Relaxed surfaces of Li3Te8Al8Sb4Fr (I-4m2)

Miller indices refer to the conventional cell with roughly a = 4.3 Å, c = 79.5 Å. A slab's termination, or an adsorbate's site, needn't be the most stable one. Unless it was free, the lattice is the bulk crystal's, which may come from another functional.

A (001) slab (16 Al, 2 Fr, 6 Li, 8 Sb and 16 Te atoms), relaxed in r2SCAN+rVV10:
48
Lattice="6.0839 0 0 0 6.0839 0 0 0 56.5492" pbc="T T F"
Fr 1.521 1.521 8.767
Te 4.563 1.521 10.864
Te 1.521 4.563 10.864
Al 3.067 3.067 12.417
Al 6.059 6.059 12.417
Te 1.521 1.521 13.932
Te 4.563 4.563 13.997
Li 3.023 0.019 15.629
Li 0.019 3.023 15.629
Te 4.563 1.521 17.297
Te 1.521 4.563 17.297
Al 3.043 3.043 18.847
Al 6.082 6.082 18.847
Sb 1.521 1.521 20.394
Sb 4.563 4.563 20.398
Al 3.041 0.001 21.952
Al 0.001 3.041 21.952
Sb 4.563 1.521 23.508
Sb 1.521 4.563 23.508
Al 0 0 25.057
Al 3.042 3.042 25.057
Te 1.521 1.521 26.607
Te 4.563 4.563 26.608
Li 3.042 0 28.275
Li 0 3.042 28.275
Te 4.563 1.521 29.941
Te 1.521 4.563 29.942
Al 0 0 31.492
Al 3.042 3.042 31.492
Sb 1.521 1.521 33.041
Sb 4.563 4.563 33.041
Al 0.001 3.043 34.597
Al 3.041 6.083 34.597
Sb 4.563 1.521 36.151
Sb 1.521 4.563 36.155
Al 6.082 0.001 37.702
Al 3.043 3.04 37.702
Te 1.521 1.521 39.253
Te 4.563 4.563 39.253
Li 0.019 3.061 40.92
Li 3.023 6.065 40.92
Te 4.563 1.521 42.552
Te 1.521 4.563 42.617
Al 6.059 0.025 44.132
Al 3.067 3.017 44.132
Te 1.521 1.521 45.685
Te 4.563 4.563 45.685
Fr 1.521 4.563 47.782

A (001) slab (32 Al, 4 Fr, 12 Li, 16 Sb and 32 Te atoms), relaxed in r2SCAN+rVV10 with the first 50 atoms held:
96
Lattice="6.0839 0 0 0 6.0839 0 0 0 96.3983" pbc="T T F"
Li 3.042 0 28.275
Li 0 3.042 28.275
Te 4.563 1.521 29.946
Te 1.521 4.563 29.946
Al 0 0 31.496
Al 3.042 3.042 31.496
Sb 1.521 1.521 33.044
Sb 4.563 4.563 33.044
Al 3.042 0 34.599
Al 0 3.042 34.599
Sb 4.563 1.521 36.154
Sb 1.521 4.563 36.154
Al 0 0 37.702
Al 3.042 3.042 37.702
Te 1.521 1.521 39.252
Te 4.563 4.563 39.252
Li 3.042 0 40.923
Li 0 3.042 40.923
Te 4.563 1.521 42.593
Te 1.521 4.563 42.593
Al 0 0 44.14
Al 3.042 3.042 44.14
Te 1.521 1.521 45.695
Te 4.563 4.563 45.695
Fr 4.563 1.521 48.199
Fr 1.521 4.563 48.199
Te 1.521 1.521 50.703
Te 4.563 4.563 50.703
Al 3.042 0 52.259
Al 0 3.042 52.259
Te 4.563 1.521 53.805
Te 1.521 4.563 53.805
Li 0 0 55.475
Li 3.042 3.042 55.475
Te 1.521 1.521 57.146
Te 4.563 4.563 57.146
Al 3.042 0 58.696
Al 0 3.042 58.696
Sb 4.563 1.521 60.245
Sb 1.521 4.563 60.245
Al 0 0 61.799
Al 3.042 3.042 61.799
Sb 1.521 1.521 63.354
Sb 4.563 4.563 63.354
Al 3.042 0 64.903
Al 0 3.042 64.903
Te 4.563 1.521 66.453
Te 1.521 4.563 66.453
Li 0 0 68.124
Li 3.042 3.042 68.124
Fr 1.521 1.521 8.767
Te 4.563 1.521 10.864
Te 1.521 4.563 10.864
Al 3.067 3.067 12.417
Al 6.059 6.059 12.417
Te 1.521 1.521 13.932
Te 4.563 4.563 13.997
Li 3.023 0.019 15.629
Li 0.019 3.023 15.629
Te 4.563 1.521 17.297
Te 1.521 4.563 17.297
Al 3.043 3.043 18.847
Al 6.082 6.082 18.847
Sb 1.521 1.521 20.394
Sb 4.563 4.563 20.398
Al 3.041 0.001 21.952
Al 0.001 3.041 21.952
Sb 4.563 1.521 23.508
Sb 1.521 4.563 23.508
Al 0 0 25.057
Al 3.042 3.042 25.057
Te 1.521 1.521 26.607
Te 4.563 4.563 26.608
Te 1.521 1.521 69.79
Te 4.563 4.563 69.791
Al 3.042 0 71.342
Al 0 3.042 71.342
Sb 4.563 1.521 72.89
Sb 1.521 4.563 72.89
Al 3.043 3.043 74.446
Al 6.083 6.083 74.446
Sb 1.521 1.521 76.001
Sb 4.563 4.563 76.004
Al 3.04 0.001 77.551
Al 0.001 3.04 77.551
Te 4.563 1.521 79.102
Te 1.521 4.563 79.102
Li 3.061 3.061 80.769
Li 6.065 6.065 80.769
Te 1.521 1.521 82.401
Te 4.563 4.563 82.466
Al 3.017 0.025 83.981
Al 0.025 3.017 83.981
Te 4.563 1.521 85.534
Te 1.521 4.563 85.534
Fr 4.563 4.563 87.631
